Relaxed structures: F-43m ZnS(110) on Cmc21 Bi2GeO5(100)

3 cells of ZnS(110) on 2 of Bi2GeO5(100), with [001] along [001]; the film is strained by −0.3% and −3.7% in the plane and +1.2% along its normal. The learned potential PET-MAD placed the film on the substrate, for up to three pairs of terminations. DFT then relaxed up to 6 Å on each side of the interface, with the rest of the substrate held and the rest of the film rigid, and the same atoms of each slab alone.

The interface (24 Bi, 12 Ge, 60 O, 30 S and 30 Zn atoms), relaxed in r2SCAN+rVV10:
156
Lattice="5.356 0 0 0 10.9673 0 0 0 56" pbc="T T F"
O 4.488 0.635 6.864
O 1.809 4.865 6.861
O 4.488 6.119 6.864
O 1.809 10.349 6.861
Bi 2.648 1.027 7.755
Bi 5.326 4.469 7.75
Bi 2.648 6.511 7.755
Bi 5.326 9.953 7.75
O 0.733 0.476 9.243
O 3.412 5.014 9.24
O 0.733 5.96 9.243
O 3.412 10.497 9.24
O 3.947 2.351 10.075
O 1.27 3.139 10.072
O 3.947 7.835 10.075
O 1.27 8.623 10.072
Ge 0.226 1.696 10.361
Ge 2.904 3.795 10.36
Ge 0.226 7.18 10.361
Ge 2.904 9.279 10.36
O 0.362 1.156 12.008
O 3.04 4.335 12.007
O 0.362 6.64 12.008
O 3.04 9.819 12.007
Bi 2.695 1.226 13.007
Bi 0.017 4.258 13.007
Bi 2.695 6.71 13.007
Bi 0.017 9.741 13.007
O 4.139 0.052 14.276
O 1.461 2.69 14.306
O 4.139 2.794 14.306
O 1.461 5.431 14.276
O 4.139 5.536 14.276
O 1.461 8.173 14.306
O 4.139 8.278 14.306
O 1.461 10.915 14.276
Bi 0.017 1.516 15.576
Bi 2.695 3.968 15.576
Bi 0.017 6.999 15.576
Bi 2.695 9.451 15.576
O 3.13 1.806 16.689
O 0.452 3.678 16.689
O 3.13 7.29 16.689
O 0.452 9.161 16.689
O 1.132 0.492 18.209
Ge 2.844 1.027 18.209
Ge 0.166 4.457 18.209
O 3.81 4.992 18.209
O 1.132 5.975 18.209
Ge 2.844 6.511 18.209
Ge 0.166 9.94 18.209
O 3.81 10.476 18.209
O 3.13 1.806 19.729
O 0.452 3.678 19.729
O 3.13 7.29 19.729
O 0.452 9.161 19.729
Bi 0.017 1.516 20.842
Bi 2.695 3.968 20.842
Bi 0.017 6.999 20.842
Bi 2.695 9.451 20.842
O 4.139 0.052 22.142
O 1.461 2.69 22.112
O 4.139 2.794 22.112
O 1.461 5.431 22.142
O 4.139 5.536 22.142
O 1.461 8.173 22.112
O 4.139 8.278 22.112
O 1.461 10.915 22.142
Bi 2.695 1.226 23.412
Bi 0.017 4.258 23.412
Bi 2.695 6.71 23.412
Bi 0.017 9.741 23.412
O 3.01 4.412 24.28
O 2.952 9.825 24.362
O 0.347 1.028 24.456
O 0.519 6.51 24.667
Ge 2.828 3.895 25.92
Ge 0.129 1.741 26.009
Ge 2.951 9.364 26.044
O 3.849 2.438 26.129
O 1.157 3.262 26.055
Ge 0.274 7.245 26.223
O 3.997 7.937 26.285
O 1.312 8.721 26.443
O 3.559 10.677 27.002
O 3.295 5.113 27.052
O 0.579 0.938 27.47
O 0.504 6.247 27.655
Bi 5.231 4.194 28.192
Bi 5.268 10.005 28.502
Bi 2.638 1.241 28.958
O 1.729 4.189 29.162
O 1.856 10.373 29.175
Bi 2.61 6.015 29.26
O 4.406 0.406 29.892
O 4.335 4.928 29.99
S 1.293 2.17 31.46
Zn 5.311 4.107 31.554
Zn 5.272 0.327 31.684
S 1.292 9.452 31.707
S 1.405 5.883 31.764
Zn 0.202 7.682 32.348
Zn 2.496 2.174 33.45
S 4.017 3.939 33.512
S 3.926 0.366 33.567
Zn 2.503 9.545 33.626
Zn 2.639 5.731 33.704
S 3.867 7.659 33.771
Zn 5.199 0.376 35.507
S 1.301 2.164 35.477
Zn 5.215 3.946 35.513
S 1.253 5.789 35.548
Zn 5.272 7.658 35.608
S 1.246 9.511 35.571
S 3.938 0.337 37.458
Zn 2.55 2.165 37.459
S 3.938 3.993 37.458
Zn 2.55 5.821 37.459
S 3.938 7.649 37.458
Zn 2.55 9.476 37.459
Zn 5.228 0.337 39.381
S 1.26 2.165 39.381
Zn 5.228 3.993 39.381
S 1.26 5.821 39.381
Zn 5.228 7.648 39.381
S 1.26 9.476 39.381
S 3.938 0.337 41.303
Zn 2.55 2.165 41.303
S 3.938 3.993 41.303
Zn 2.55 5.821 41.303
S 3.938 7.649 41.303
Zn 2.55 9.476 41.303
Zn 5.228 0.337 43.226
S 1.26 2.165 43.226
Zn 5.228 3.993 43.226
S 1.26 5.821 43.226
Zn 5.228 7.648 43.226
S 1.26 9.476 43.226
Zn 2.563 2.171 45.115
Zn 2.563 5.827 45.115
Zn 2.563 9.483 45.115
S 3.959 0.343 45.171
S 3.959 3.999 45.171
S 3.959 7.654 45.171
S 1.254 2.175 47.032
S 1.254 5.83 47.032
S 1.254 9.486 47.032
Zn 5.212 0.347 47.162
Zn 5.212 4.003 47.162
Zn 5.212 7.658 47.162
Zn 2.928 2.176 48.539
Zn 2.928 5.832 48.539
Zn 2.928 9.488 48.539
S 4.041 0.347 49.139
S 4.041 4.003 49.139
S 4.041 7.659 49.139

The strained slab of F-43m ZnS(110) alone (30 S and 30 Zn atoms), relaxed in r2SCAN+rVV10:
60
Lattice="5.356 0 0 0 10.9673 0 0 0 30.72" pbc="T T F"
S 1.357 2.176 6.551
S 1.357 5.832 6.551
S 1.357 9.487 6.552
Zn 0.236 4.004 7.15
Zn 0.236 0.348 7.15
Zn 0.235 7.66 7.15
Zn 2.523 2.174 8.536
Zn 2.523 5.83 8.537
Zn 2.524 9.486 8.537
S 3.924 0.346 8.667
S 3.924 4.002 8.667
S 3.924 7.657 8.667
S 1.274 2.17 10.533
S 1.274 5.826 10.533
S 1.274 9.481 10.533
Zn 5.232 0.342 10.585
Zn 5.232 3.998 10.585
Zn 5.232 7.654 10.585
S 3.926 0.337 12.479
Zn 2.538 2.165 12.479
S 3.926 3.993 12.479
Zn 2.538 5.821 12.479
S 3.926 7.649 12.479
Zn 2.538 9.476 12.479
Zn 5.216 0.337 14.402
S 1.248 2.165 14.401
Zn 5.216 3.993 14.402
S 1.248 5.821 14.401
Zn 5.216 7.649 14.402
S 1.248 9.476 14.401
S 3.926 0.337 16.324
Zn 2.538 2.165 16.324
S 3.926 3.993 16.324
Zn 2.538 5.821 16.324
S 3.926 7.649 16.324
Zn 2.538 9.476 16.324
Zn 5.216 0.337 18.247
S 1.248 2.165 18.246
Zn 5.216 3.993 18.247
S 1.248 5.821 18.246
Zn 5.216 7.649 18.247
S 1.248 9.476 18.246
Zn 2.551 2.171 20.135
Zn 2.551 5.827 20.135
Zn 2.551 9.483 20.135
S 3.947 0.343 20.191
S 3.947 3.999 20.191
S 3.947 7.655 20.191
S 1.242 2.175 22.053
S 1.242 5.831 22.053
S 1.242 9.486 22.053
Zn 5.2 0.347 22.183
Zn 5.2 4.003 22.183
Zn 5.2 7.658 22.183
Zn 2.917 2.176 23.559
Zn 2.917 5.832 23.559
Zn 2.917 9.488 23.559
S 4.029 0.348 24.159
S 4.029 4.003 24.159
S 4.029 7.659 24.159
